Relaxed surfaces of ScTi2GeN2 (P63/mmc)

Miller indices refer to the conventional cell with roughly a = 3.1 Å, c = 17.9 Å. A slab's termination, or an adsorbate's site, needn't be the most stable one. Unless it was free, the lattice is the bulk crystal's, which may come from another functional.

A (10-10) slab with H added as an adsorbate (16 Ge, 1 H, 32 N, 16 Sc and 32 Ti atoms), relaxed in r2SCAN with the first 48 atoms held:
97
Lattice="6.1397 0 0 0 18.0329 0 0 0 28.1929" pbc="T T F"
Ge 0 4.508 6.344
Ge 3.07 4.508 6.344
Ti 1.535 2.527 7.331
Ti 4.605 2.527 7.331
Ti 1.535 6.489 7.331
Ti 4.605 6.489 7.331
N 0 1.339 7.934
N 3.07 1.339 7.934
N 0 7.677 7.934
N 3.07 7.677 7.934
Sc 1.535 0.035 8.864
Sc 4.605 0.035 8.864
Sc 1.535 8.982 8.864
Sc 4.605 8.982 8.864
Ge 1.535 4.508 8.986
Ge 4.605 4.508 8.986
N 0 10.364 9.746
N 3.07 10.364 9.746
N 0 16.686 9.746
N 3.07 16.686 9.746
Ti 0 2.446 9.831
Ti 3.07 2.446 9.831
Ti 0 6.571 9.831
Ti 3.07 6.571 9.831
N 1.535 1.312 10.638
N 4.605 1.312 10.638
N 1.535 7.704 10.638
N 4.605 7.704 10.638
Ti 1.535 11.392 10.615
Ti 4.605 11.392 10.615
Ti 1.535 15.657 10.615
Ti 4.605 15.657 10.615
Ge 0 13.525 11.306
Ge 3.07 13.525 11.306
Sc 0 0.031 11.54
Sc 3.07 0.031 11.54
Ge 0 4.508 11.543
Ge 3.07 4.508 11.543
Sc 0 8.986 11.54
Sc 3.07 8.986 11.54
Ti 1.535 2.497 12.416
Ti 4.605 2.497 12.416
Ti 1.535 6.519 12.416
Ti 4.605 6.519 12.416
N 1.535 10.384 12.357
N 4.605 10.384 12.357
N 1.535 16.665 12.357
N 4.605 16.665 12.357
N 0.001 1.369 13.338
N 3.069 1.369 13.338
N 0.001 7.648 13.338
N 3.069 7.648 13.338
Ti 3.071 11.512 13.266
Ti 6.139 11.512 13.266
Ti 3.071 15.538 13.266
Ti 6.139 15.538 13.266
Ge 4.605 13.525 14.125
Sc 4.605 9.048 14.154
Sc 1.535 9.053 14.157
Ge 1.535 13.525 14.171
Sc 1.535 17.997 14.157
Sc 4.605 18.001 14.154
Ge 1.535 4.508 14.401
Ge 4.605 4.508 14.404
N 0.001 10.335 15.049
N 3.069 10.335 15.049
N 0.001 16.714 15.049
N 3.069 16.714 15.049
Ti 0 2.361 15.091
Ti 3.069 2.361 15.091
Ti 0 6.656 15.091
Ti 3.069 6.656 15.091
Ti 4.605 11.461 15.836
Ti 4.605 15.588 15.836
Ti 1.535 11.477 15.866
Ti 1.535 15.572 15.866
N 1.535 1.332 15.956
N 4.605 1.331 15.954
N 1.535 7.684 15.956
N 4.605 7.686 15.954
Ge 3.094 13.525 16.688
Ge 6.115 13.525 16.688
Sc 3.071 9.08 16.839
Sc 6.139 9.08 16.839
Sc 3.071 17.969 16.839
Sc 6.139 17.969 16.839
N 1.535 10.414 17.749
N 1.535 16.636 17.749
N 4.605 10.391 17.771
N 4.605 16.658 17.771
Ti 0.001 11.6 18.35
Ti 3.069 11.6 18.35
Ti 0.001 15.449 18.35
Ti 3.069 15.449 18.35
Ge 4.605 13.525 19.348
Ge 1.535 13.525 19.758
H 1.535 13.525 21.314

A (10-10) slab with H added as an adsorbate (16 Ge, 1 H, 32 N, 16 Sc and 32 Ti atoms), relaxed in r2SCAN with the first 48 atoms held:
97
Lattice="6.1397 0 0 0 18.0329 0 0 0 28.1929" pbc="T T F"
Ge 0 4.508 6.344
Ge 3.07 4.508 6.344
Ti 1.535 2.527 7.331
Ti 4.605 2.527 7.331
Ti 1.535 6.489 7.331
Ti 4.605 6.489 7.331
N 0 1.339 7.934
N 3.07 1.339 7.934
N 0 7.677 7.934
N 3.07 7.677 7.934
Sc 1.535 0.035 8.864
Sc 4.605 0.035 8.864
Sc 1.535 8.982 8.864
Sc 4.605 8.982 8.864
Ge 1.535 4.508 8.986
Ge 4.605 4.508 8.986
N 0 10.364 9.746
N 3.07 10.364 9.746
N 0 16.686 9.746
N 3.07 16.686 9.746
Ti 0 2.446 9.831
Ti 3.07 2.446 9.831
Ti 0 6.571 9.831
Ti 3.07 6.571 9.831
N 1.535 1.312 10.638
N 4.605 1.312 10.638
N 1.535 7.704 10.638
N 4.605 7.704 10.638
Ti 1.535 11.392 10.615
Ti 4.605 11.392 10.615
Ti 1.535 15.657 10.615
Ti 4.605 15.657 10.615
Ge 0 13.525 11.306
Ge 3.07 13.525 11.306
Sc 0 0.031 11.54
Sc 3.07 0.031 11.54
Ge 0 4.508 11.543
Ge 3.07 4.508 11.543
Sc 0 8.986 11.54
Sc 3.07 8.986 11.54
Ti 1.535 2.497 12.416
Ti 4.605 2.497 12.416
Ti 1.535 6.519 12.416
Ti 4.605 6.519 12.416
N 1.535 10.384 12.357
N 4.605 10.384 12.357
N 1.535 16.665 12.357
N 4.605 16.665 12.357
N 0 1.362 13.333
N 3.069 1.362 13.333
N 0 7.655 13.334
N 3.069 7.655 13.333
Ti 3.073 11.517 13.288
Ti 6.136 11.517 13.288
Ti 0.002 15.533 13.286
Ti 3.068 15.534 13.286
Sc 1.534 9.053 14.148
Ge 1.536 13.524 14.148
Ge 4.604 13.524 14.15
Sc 4.604 9.053 14.152
Sc 1.534 17.995 14.155
Sc 4.605 17.991 14.152
Ge 1.534 4.509 14.373
Ge 4.604 4.507 14.375
Ti 3.071 2.379 15.066
Ti 6.138 2.378 15.068
Ti 0 6.642 15.069
Ti 3.068 6.641 15.068
N 3.074 10.34 15.067
N 6.133 10.341 15.067
N 0 16.708 15.06
N 3.068 16.709 15.06
N 1.534 1.349 15.942
N 4.604 1.347 15.938
N 1.533 7.662 15.937
N 4.603 7.657 15.937
Ti 1.534 11.467 15.878
Ti 4.603 11.46 15.905
Ti 1.535 15.566 15.873
Ti 4.604 15.567 15.884
Sc 3.07 9.045 16.815
Sc 6.135 9.048 16.818
Ge 3.075 13.493 16.811
Ge 6.135 13.492 16.8
Sc -0.001 18.01 16.818
Sc 3.069 18.015 16.814
N 1.531 10.311 17.644
N 4.603 10.37 17.785
N 1.532 16.706 17.757
N 4.606 16.732 17.77
Ti 6.125 15.544 18.367
Ti 3.083 15.569 18.369
Ti 2.972 11.431 18.529
Ti 0.09 11.452 18.526
Ge 1.566 13.614 19.289
Ge 4.563 13.505 19.384
H 1.524 11.11 19.803

A (10-10) slab with H added as an adsorbate (16 Ge, 1 H, 32 N, 16 Sc and 32 Ti atoms), relaxed in r2SCAN with the first 48 atoms held:
97
Lattice="6.1397 0 0 0 18.0329 0 0 0 28.1929" pbc="T T F"
Ge 0 4.508 6.344
Ge 3.07 4.508 6.344
Ti 1.535 2.527 7.331
Ti 4.605 2.527 7.331
Ti 1.535 6.489 7.331
Ti 4.605 6.489 7.331
N 0 1.339 7.934
N 3.07 1.339 7.934
N 0 7.677 7.934
N 3.07 7.677 7.934
Sc 1.535 0.035 8.864
Sc 4.605 0.035 8.864
Sc 1.535 8.982 8.864
Sc 4.605 8.982 8.864
Ge 1.535 4.508 8.986
Ge 4.605 4.508 8.986
N 0 10.364 9.746
N 3.07 10.364 9.746
N 0 16.686 9.746
N 3.07 16.686 9.746
Ti 0 2.446 9.831
Ti 3.07 2.446 9.831
Ti 0 6.571 9.831
Ti 3.07 6.571 9.831
N 1.535 1.312 10.638
N 4.605 1.312 10.638
N 1.535 7.704 10.638
N 4.605 7.704 10.638
Ti 1.535 11.392 10.615
Ti 4.605 11.392 10.615
Ti 1.535 15.657 10.615
Ti 4.605 15.657 10.615
Ge 0 13.525 11.306
Ge 3.07 13.525 11.306
Sc 0 0.031 11.54
Sc 3.07 0.031 11.54
Ge 0 4.508 11.543
Ge 3.07 4.508 11.543
Sc 0 8.986 11.54
Sc 3.07 8.986 11.54
Ti 1.535 2.497 12.416
Ti 4.605 2.497 12.416
Ti 1.535 6.519 12.416
Ti 4.605 6.519 12.416
N 1.535 10.384 12.357
N 4.605 10.384 12.357
N 1.535 16.665 12.357
N 4.605 16.665 12.357
N 0 1.364 13.334
N 3.07 1.364 13.335
N 0 7.651 13.333
N 3.07 7.65 13.336
Ti 0 11.515 13.28
Ti 3.07 11.516 13.28
Ti 0 15.536 13.282
Ti 3.07 15.534 13.27
Sc 1.536 9.052 14.154
Sc 4.604 9.052 14.154
Ge 1.52 13.528 14.17
Ge 4.62 13.528 14.17
Sc 1.536 17.996 14.154
Sc 4.604 17.996 14.154
Ge 1.538 4.508 14.384
Ge 4.602 4.508 14.384
Ti 0 2.375 15.071
Ti 3.07 2.367 15.079
Ti 0 6.638 15.071
Ti 3.07 6.644 15.078
N 0 10.333 15.056
N 3.07 10.338 15.061
N 0 16.711 15.066
N 3.07 16.706 15.058
N 1.537 1.347 15.945
N 4.603 1.347 15.945
N 1.536 7.672 15.944
N 4.604 7.672 15.944
Ti 1.532 11.472 15.871
Ti 4.607 11.472 15.871
Ti 1.54 15.577 15.878
Ti 4.6 15.577 15.878
Ge 3.07 13.531 16.68
Sc 0 9.033 16.809
Sc 3.07 9.056 16.838
Sc 0 18.015 16.812
Sc 3.07 17.991 16.84
Ge 0 13.555 16.884
N 1.546 16.689 17.74
N 4.593 16.689 17.74
N 1.546 10.351 17.764
N 4.594 10.351 17.764
Ti 3.07 11.604 18.345
Ti 3.07 15.444 18.344
Ti 0 11.439 18.398
Ti 0 15.746 18.596
Ge 1.35 13.525 19.372
Ge 4.79 13.525 19.372
H 0 16.619 20.108

A (10-10) slab (16 Ge, 32 N, 16 Sc and 32 Ti atoms), relaxed in r2SCAN with the first 48 atoms held:
96
Lattice="6.1397 0 0 0 18.0329 0 0 0 28.1929" pbc="T T F"
Ge 0 4.508 6.344
Ge 3.07 4.508 6.344
Ti 1.535 2.527 7.331
Ti 4.605 2.527 7.331
Ti 1.535 6.489 7.331
Ti 4.605 6.489 7.331
N 0 1.339 7.934
N 3.07 1.339 7.934
N 0 7.677 7.934
N 3.07 7.677 7.934
Sc 1.535 0.035 8.864
Sc 4.605 0.035 8.864
Sc 1.535 8.982 8.864
Sc 4.605 8.982 8.864
Ge 1.535 4.508 8.986
Ge 4.605 4.508 8.986
N 0 10.364 9.746
N 3.07 10.364 9.746
N 0 16.686 9.746
N 3.07 16.686 9.746
Ti 0 2.446 9.831
Ti 3.07 2.446 9.831
Ti 0 6.571 9.831
Ti 3.07 6.571 9.831
N 1.535 1.312 10.638
N 4.605 1.312 10.638
N 1.535 7.704 10.638
N 4.605 7.704 10.638
Ti 1.535 11.392 10.615
Ti 4.605 11.392 10.615
Ti 1.535 15.657 10.615
Ti 4.605 15.657 10.615
Ge 0 13.525 11.306
Ge 3.07 13.525 11.306
Sc 0 0.031 11.54
Sc 3.07 0.031 11.54
Ge 0 4.508 11.543
Ge 3.07 4.508 11.543
Sc 0 8.986 11.54
Sc 3.07 8.986 11.54
Ti 1.535 2.497 12.416
Ti 4.605 2.497 12.416
Ti 1.535 6.519 12.416
Ti 4.605 6.519 12.416
N 1.535 10.384 12.357
N 4.605 10.384 12.357
N 1.535 16.665 12.357
N 4.605 16.665 12.357
N 0 1.368 13.335
N 3.07 1.368 13.335
N 0 7.649 13.335
N 3.07 7.649 13.335
Ti 0 11.514 13.275
Ti 3.07 11.514 13.275
Ti 0 15.535 13.275
Ti 3.07 15.535 13.275
Ge 1.535 13.525 14.149
Sc 1.535 9.048 14.153
Sc 4.605 9.048 14.153
Ge 4.605 13.525 14.15
Sc 1.535 18.001 14.153
Sc 4.605 18.001 14.153
Ge 1.535 4.508 14.388
Ge 4.605 4.508 14.388
Ti 0 2.374 15.079
Ti 3.07 2.374 15.079
Ti 0 6.642 15.079
Ti 3.07 6.642 15.079
N 0 10.33 15.056
N 3.07 10.33 15.056
N 0 16.72 15.056
N 3.07 16.72 15.056
N 1.535 1.347 15.947
N 4.605 1.347 15.947
N 1.535 7.67 15.947
N 4.605 7.67 15.947
Ti 1.535 11.463 15.861
Ti 4.605 11.464 15.861
Ti 1.535 15.586 15.861
Ti 4.605 15.586 15.861
Ge -0.001 13.525 16.709
Ge 3.07 13.525 16.709
Sc 0 9.053 16.83
Sc 3.07 9.053 16.83
Sc 0 17.996 16.83
Sc 3.07 17.996 16.83
N 1.535 10.359 17.759
N 4.605 10.358 17.758
N 1.535 16.69 17.759
N 4.605 16.691 17.758
Ti 3.071 11.545 18.363
Ti 6.139 11.545 18.363
Ti 3.071 15.504 18.363
Ti 6.139 15.504 18.363
Ge 1.535 13.525 19.355
Ge 4.605 13.525 19.357
